Relaxed structures from a DFT study of CCHCHC adsorbed on Rh(211)

They can include metastable forms and reference structures, such as a clean host or a free molecule. Learned potentials proposed many of the starting structures, and made any amorphous part.

A slab (C4H2Rh72), relaxed in rev-vdW-DF2 with the first 36 atoms held:
78
Lattice="10.4379 0 0 -2.0876 10.227 0 0 0 25" pbc="T T F"
Rh 9.394 0.852 6
Rh 7.307 2.557 6
Rh 5.219 4.261 6
Rh 3.131 5.966 6
Rh 1.044 7.67 6
Rh -1.044 9.375 6
Rh 3.479 0 6.778
Rh 1.392 1.704 6.778
Rh -0.696 3.409 6.778
Rh 7.654 5.114 6.778
Rh 5.567 6.818 6.778
Rh 3.479 8.523 6.778
Rh 5.915 0.852 7.556
Rh 3.827 2.557 7.556
Rh 1.74 4.261 7.556
Rh -0.348 5.966 7.556
Rh 8.002 7.67 7.556
Rh 5.915 9.375 7.556
Rh 0 0 8.334
Rh 8.35 1.704 8.334
Rh 6.263 3.409 8.334
Rh 4.175 5.114 8.334
Rh 2.088 6.818 8.334
Rh 0 8.523 8.334
Rh 2.436 0.852 9.112
Rh 0.348 2.557 9.112
Rh 8.698 4.261 9.112
Rh 6.611 5.966 9.112
Rh 4.523 7.67 9.112
Rh 2.436 9.375 9.112
Rh 6.959 0 9.89
Rh 4.871 1.704 9.89
Rh 2.783 3.409 9.89
Rh 0.696 5.114 9.89
Rh -1.392 6.818 9.89
Rh 6.959 8.523 9.89
Rh 9.39 0.834 10.648
Rh 7.308 2.53 10.619
Rh 5.193 4.257 10.619
Rh 3.114 5.958 10.648
Rh 1.04 7.668 10.64
Rh -1.045 9.37 10.64
Rh 1.375 1.686 11.402
Rh 9.717 3.385 11.413
Rh 7.643 5.1 11.398
Rh 5.548 6.789 11.413
Rh 3.464 8.502 11.402
Rh 1.374 10.205 11.404
Rh 5.904 0.841 12.182
Rh 3.818 2.544 12.182
Rh 1.748 4.268 12.184
Rh -0.348 5.974 12.17
Rh 8.01 7.671 12.17
Rh 5.92 9.385 12.184
Rh 6.277 3.427 12.98
Rh 2.084 6.813 13.026
Rh -0.002 8.52 13.044
Rh 8.346 10.222 13.027
Rh 8.362 1.672 13.142
Rh 4.141 5.118 13.141
Rh 2.441 0.825 13.704
Rh 0.383 2.529 13.707
Rh 4.488 7.699 13.707
Rh 2.408 9.375 13.704
Rh 8.717 4.239 13.833
Rh 6.585 5.98 13.833
Rh 2.695 3.325 14.443
Rh 0.668 5.061 14.415
Rh 9.011 6.775 14.409
Rh 6.913 8.485 14.415
Rh 4.806 10.124 14.443
Rh 4.899 1.739 14.545
C 7.484 2.811 14.507
C 5.432 4.486 14.506
C 6.585 2.653 15.639
C 5.457 3.574 15.639
H 6.901 2.154 16.562
H 4.906 3.785 16.563

A slab (C4H2Rh72), relaxed in rev-vdW-DF2 with the first 36 atoms held:
78
Lattice="10.4379 0 0 -2.0876 10.227 0 0 0 25" pbc="T T F"
Rh 9.394 0.852 6
Rh 7.307 2.557 6
Rh 5.219 4.261 6
Rh 3.131 5.966 6
Rh 1.044 7.67 6
Rh -1.044 9.375 6
Rh 3.479 0 6.778
Rh 1.392 1.704 6.778
Rh -0.696 3.409 6.778
Rh 7.654 5.114 6.778
Rh 5.567 6.818 6.778
Rh 3.479 8.523 6.778
Rh 5.915 0.852 7.556
Rh 3.827 2.557 7.556
Rh 1.74 4.261 7.556
Rh -0.348 5.966 7.556
Rh 8.002 7.67 7.556
Rh 5.915 9.375 7.556
Rh 0 0 8.334
Rh 8.35 1.704 8.334
Rh 6.263 3.409 8.334
Rh 4.175 5.114 8.334
Rh 2.088 6.818 8.334
Rh 0 8.523 8.334
Rh 2.436 0.852 9.112
Rh 0.348 2.557 9.112
Rh 8.698 4.261 9.112
Rh 6.611 5.966 9.112
Rh 4.523 7.67 9.112
Rh 2.436 9.375 9.112
Rh 6.959 0 9.89
Rh 4.871 1.704 9.89
Rh 2.783 3.409 9.89
Rh 0.696 5.114 9.89
Rh -1.392 6.818 9.89
Rh 6.959 8.523 9.89
Rh 7.31 2.529 10.62
Rh 5.204 4.248 10.638
Rh 3.118 5.954 10.648
Rh -1.046 9.373 10.641
Rh 9.381 0.839 10.662
Rh 1.029 7.652 10.654
Rh 1.372 1.683 11.399
Rh 9.719 3.383 11.405
Rh 7.632 5.091 11.401
Rh 5.549 6.79 11.414
Rh 3.459 8.496 11.406
Rh 1.371 10.203 11.401
Rh 5.897 0.845 12.153
Rh 3.8 2.542 12.179
Rh 1.756 4.263 12.184
Rh -0.346 5.971 12.174
Rh 8.006 7.678 12.172
Rh 5.912 9.373 12.183
Rh 10.421 -0.001 13.027
Rh 6.299 3.386 13.018
Rh 2.103 6.815 13.03
Rh 0 8.526 13.04
Rh 8.371 1.749 13.134
Rh 4.167 5.085 13.139
Rh 2.42 0.819 13.7
Rh 0.36 2.548 13.701
Rh 8.771 4.31 13.723
Rh 4.489 7.679 13.704
Rh 2.413 9.366 13.697
Rh 6.608 5.966 13.827
Rh 2.686 3.326 14.449
Rh 0.7 5.088 14.418
Rh 9.025 6.806 14.415
Rh 6.899 8.48 14.413
Rh 4.862 10.204 14.429
C 5.486 4.452 14.508
Rh 4.818 1.681 14.553
C 6.932 2.064 14.592
C 5.422 3.648 15.709
C 6.349 2.556 15.823
H 4.869 3.994 16.59
H 6.561 2.098 16.795

A slab (C4H2Rh72), relaxed in rev-vdW-DF2 with the first 36 atoms held:
78
Lattice="10.4379 0 0 -2.0876 10.227 0 0 0 25" pbc="T T F"
Rh 9.394 0.852 6
Rh 7.307 2.557 6
Rh 5.219 4.261 6
Rh 3.131 5.966 6
Rh 1.044 7.67 6
Rh -1.044 9.375 6
Rh 3.479 0 6.778
Rh 1.392 1.704 6.778
Rh -0.696 3.409 6.778
Rh 7.654 5.114 6.778
Rh 5.567 6.818 6.778
Rh 3.479 8.523 6.778
Rh 5.915 0.852 7.556
Rh 3.827 2.557 7.556
Rh 1.74 4.261 7.556
Rh -0.348 5.966 7.556
Rh 8.002 7.67 7.556
Rh 5.915 9.375 7.556
Rh 0 0 8.334
Rh 8.35 1.704 8.334
Rh 6.263 3.409 8.334
Rh 4.175 5.114 8.334
Rh 2.088 6.818 8.334
Rh 0 8.523 8.334
Rh 2.436 0.852 9.112
Rh 0.348 2.557 9.112
Rh 8.698 4.261 9.112
Rh 6.611 5.966 9.112
Rh 4.523 7.67 9.112
Rh 2.436 9.375 9.112
Rh 6.959 0 9.89
Rh 4.871 1.704 9.89
Rh 2.783 3.409 9.89
Rh 0.696 5.114 9.89
Rh -1.392 6.818 9.89
Rh 6.959 8.523 9.89
Rh 3.12 5.949 10.649
Rh 1.034 7.657 10.646
Rh -1.05 9.37 10.646
Rh 9.381 0.84 10.652
Rh 7.3 2.546 10.661
Rh 5.216 4.24 10.668
Rh 1.369 1.681 11.395
Rh 9.706 3.382 11.419
Rh 7.636 5.095 11.395
Rh 5.544 6.785 11.388
Rh 3.458 8.494 11.401
Rh 1.373 10.203 11.393
Rh 5.903 0.847 12.158
Rh 3.832 2.545 12.19
Rh 1.74 4.25 12.175
Rh -0.349 5.975 12.17
Rh 8.01 7.673 12.169
Rh 5.91 9.363 12.166
Rh 10.422 0.003 13.033
Rh 4.151 5.087 13.009
Rh 2.084 6.823 13.033
Rh 0 8.53 13.031
Rh 8.347 1.706 13.121
Rh 6.289 3.396 13.197
Rh 2.404 0.823 13.684
Rh 0.366 2.541 13.713
Rh 4.486 7.607 13.687
Rh 2.405 9.338 13.689
Rh 8.81 4.312 13.79
Rh 6.583 6.08 13.78
Rh 2.758 3.339 14.419
Rh 0.74 5.102 14.422
Rh -1.369 6.874 14.423
Rh 6.907 8.532 14.418
Rh 4.823 10.133 14.419
Rh 4.818 1.623 14.479
C 6.876 1.892 14.698
C 7.035 4.484 14.726
C 7.149 2.501 15.976
C 7.244 3.878 16.001
H 7.315 1.882 16.863
H 7.47 4.464 16.895

A slab (C4H2Rh72), relaxed in rev-vdW-DF2 with the first 36 atoms held:
78
Lattice="10.4379 0 0 -2.0876 10.227 0 0 0 25" pbc="T T F"
Rh 9.394 0.852 6
Rh 7.307 2.557 6
Rh 5.219 4.261 6
Rh 3.131 5.966 6
Rh 1.044 7.67 6
Rh -1.044 9.375 6
Rh 3.479 0 6.778
Rh 1.392 1.704 6.778
Rh -0.696 3.409 6.778
Rh 7.654 5.114 6.778
Rh 5.567 6.818 6.778
Rh 3.479 8.523 6.778
Rh 5.915 0.852 7.556
Rh 3.827 2.557 7.556
Rh 1.74 4.261 7.556
Rh -0.348 5.966 7.556
Rh 8.002 7.67 7.556
Rh 5.915 9.375 7.556
Rh 0 0 8.334
Rh 8.35 1.704 8.334
Rh 6.263 3.409 8.334
Rh 4.175 5.114 8.334
Rh 2.088 6.818 8.334
Rh 0 8.523 8.334
Rh 2.436 0.852 9.112
Rh 0.348 2.557 9.112
Rh 8.698 4.261 9.112
Rh 6.611 5.966 9.112
Rh 4.523 7.67 9.112
Rh 2.436 9.375 9.112
Rh 6.959 0 9.89
Rh 4.871 1.704 9.89
Rh 2.783 3.409 9.89
Rh 0.696 5.114 9.89
Rh -1.392 6.818 9.89
Rh 6.959 8.523 9.89
Rh 5.213 4.249 10.648
Rh 3.121 5.948 10.643
Rh 9.381 0.838 10.651
Rh 7.3 2.547 10.65
Rh 1.034 7.662 10.652
Rh -1.054 9.365 10.656
Rh 1.371 1.674 11.406
Rh 9.729 3.385 11.402
Rh 7.641 5.095 11.396
Rh 5.548 6.79 11.399
Rh 3.449 8.498 11.408
Rh 1.374 10.216 11.395
Rh 5.911 0.857 12.172
Rh 3.826 2.548 12.182
Rh 1.735 4.261 12.19
Rh -0.342 5.97 12.185
Rh 8.008 7.664 12.192
Rh 5.912 9.368 12.173
Rh 8.352 1.711 13.048
Rh 6.268 3.41 13.04
Rh 4.161 5.096 13.031
Rh 2.112 6.79 12.987
Rh 8.311 10.218 13.012
Rh -0.013 8.505 13.08
Rh 0.335 2.535 13.702
Rh 8.674 4.232 13.685
Rh 6.571 5.936 13.688
Rh 4.528 7.651 13.704
Rh 2.414 0.882 13.81
Rh 2.503 9.369 13.773
Rh 4.892 1.727 14.425
Rh 2.743 3.385 14.428
Rh 6.923 8.462 14.419
Rh 4.875 10.196 14.416
Rh 0.701 5.103 14.517
Rh 8.995 6.774 14.495
C 0.719 9.392 14.699
C 0.162 6.641 15.516
C 0.925 8.915 16.027
C 0.7 7.596 16.399
H 1.325 9.618 16.766
H 0.981 7.269 17.407

A slab (C4H2Rh72), relaxed in rev-vdW-DF2 with the first 36 atoms held:
78
Lattice="10.4379 0 0 -2.0876 10.227 0 0 0 25" pbc="T T F"
Rh 9.394 0.852 6
Rh 7.307 2.557 6
Rh 5.219 4.261 6
Rh 3.131 5.966 6
Rh 1.044 7.67 6
Rh -1.044 9.375 6
Rh 3.479 0 6.778
Rh 1.392 1.704 6.778
Rh -0.696 3.409 6.778
Rh 7.654 5.114 6.778
Rh 5.567 6.818 6.778
Rh 3.479 8.523 6.778
Rh 5.915 0.852 7.556
Rh 3.827 2.557 7.556
Rh 1.74 4.261 7.556
Rh -0.348 5.966 7.556
Rh 8.002 7.67 7.556
Rh 5.915 9.375 7.556
Rh 0 0 8.334
Rh 8.35 1.704 8.334
Rh 6.263 3.409 8.334
Rh 4.175 5.114 8.334
Rh 2.088 6.818 8.334
Rh 0 8.523 8.334
Rh 2.436 0.852 9.112
Rh 0.348 2.557 9.112
Rh 8.698 4.261 9.112
Rh 6.611 5.966 9.112
Rh 4.523 7.67 9.112
Rh 2.436 9.375 9.112
Rh 6.959 0 9.89
Rh 4.871 1.704 9.89
Rh 2.783 3.409 9.89
Rh 0.696 5.114 9.89
Rh -1.392 6.818 9.89
Rh 6.959 8.523 9.89
Rh 9.39 0.85 10.643
Rh -1.046 9.37 10.643
Rh 7.294 2.542 10.664
Rh 5.209 4.245 10.657
Rh 3.118 5.953 10.657
Rh 1.032 7.655 10.664
Rh 1.394 1.707 11.377
Rh 9.719 3.394 11.396
Rh 7.62 5.098 11.43
Rh 5.552 6.8 11.413
Rh 3.471 8.485 11.43
Rh 1.382 10.202 11.396
Rh 5.924 0.833 12.194
Rh 3.83 2.548 12.178
Rh 1.73 4.262 12.178
Rh -0.369 5.971 12.194
Rh 8.009 7.681 12.177
Rh 5.924 9.384 12.177
Rh 0.036 0.044 12.975
Rh 8.358 1.683 13.037
Rh 6.265 3.382 13.046
Rh 4.154 5.088 13.023
Rh 2.061 6.814 13.046
Rh -0.023 8.525 13.037
Rh 2.427 0.86 13.699
Rh 0.357 2.55 13.699
Rh 8.707 4.215 13.69
Rh 2.389 9.375 13.69
Rh 6.559 5.909 13.751
Rh 4.478 7.609 13.751
Rh 4.834 1.661 14.43
Rh 2.755 3.374 14.418
Rh 0.661 5.068 14.43
Rh 9.061 6.738 14.532
Rh 7.05 8.635 14.476
Rh 4.789 10.226 14.533
C 7.305 6.897 15.392
C 5.297 8.537 15.393
C 6.116 6.335 15.957
C 4.983 7.259 15.957
H 6.089 5.402 16.528
H 4.074 7.047 16.527
